Relaxed structures from a DFT study of a free-standing 1.71 nm thick (100) film of Rh (Fm-3m); 9 atomic layers

They can include metastable forms, forms that only their symmetry keeps from distorting, and reference structures, such as a clean host or a free molecule. Many lattices were held, and may come from another functional.

A film (9 Rh atoms), relaxed in PBEsol:
9
Lattice="2.6902 0 0 0 2.6902 0 0 0 30.2" pbc="T T F"
Rh 0 0 7.656
Rh 1.345 1.345 9.452
Rh 0 0 11.336
Rh 1.345 1.345 13.231
Rh 0 0 15.1
Rh 1.345 1.345 16.969
Rh 0 0 18.864
Rh 1.345 1.345 20.748
Rh 0 0 22.544

A film (9 Rh atoms), relaxed in r2SCAN:
9
Lattice="2.6902 0 0 0 2.6902 0 0 0 30.2" pbc="T T F"
Rh 0 0 7.561
Rh 1.345 1.345 9.381
Rh 0 0 11.289
Rh 1.345 1.345 13.206
Rh 0 0 15.1
Rh 1.345 1.345 16.994
Rh 0 0 18.911
Rh 1.345 1.345 20.819
Rh 0 0 22.639
